Relaxed structures: Au8Al3 with In on 4 of 12 Al sites

The cell and atoms relaxed within their starting symmetry. The learned potential PET-MAD chose the sites of any additives.

The crystal (Al8Au32In4), relaxed in r2SCAN:
{"group": "C2", "cell": {"a": 13.662, "b": 7.867, "c": 15.019, "beta": 108.06}, "sites": [["Al", "4c", 0.0893, 0.2473, 0.783], ["Al", "4c", 0.1001, 0.7459, 0.2858], ["Al", "4c", 0.1592, 0.4107, 0.5004], ["Al", "4c", 0.242, 0.7502, 0.749], ["Au", "4c", 0.0074, 0.3821, 0.1003], ["Au", "4c", 0.0102, 0.6172, 0.4096], ["Au", "4c", 0.0267, 0.256, 0.5993], ["Au", "4c", 0.0381, 0.7516, 0.1053], ["Au", "4c", 0.0693, 0.9248, 0.7049], ["Au", "4c", 0.0806, 0.0763, 0.2063], ["Au", "4c", 0.0879, 0.5905, 0.7894], ["Au", "4c", 0.1117, 0.3943, 0.3073], ["Au", "4c", 0.1389, 0.9801, 0.9044], ["Au", "4c", 0.1427, 0.0061, 0.405], ["Au", "4c", 0.1896, 0.2503, 0.0679], ["Au", "4c", 0.1915, 0.7456, 0.5629], ["Au", "4c", 0.2177, 0.4279, 0.6969], ["Au", "4c", 0.2262, 0.1244, 0.5888], ["Au", "4c", 0.2325, 0.5806, 0.2104], ["Au", "4c", 0.237, 0.8908, 0.1006], ["In", "2a", 0, 0.0641, 0], ["In", "2b", 0, 0.9386, 0.5], ["In", "4c", 0.1551, 0.5958, 0.9986]]}
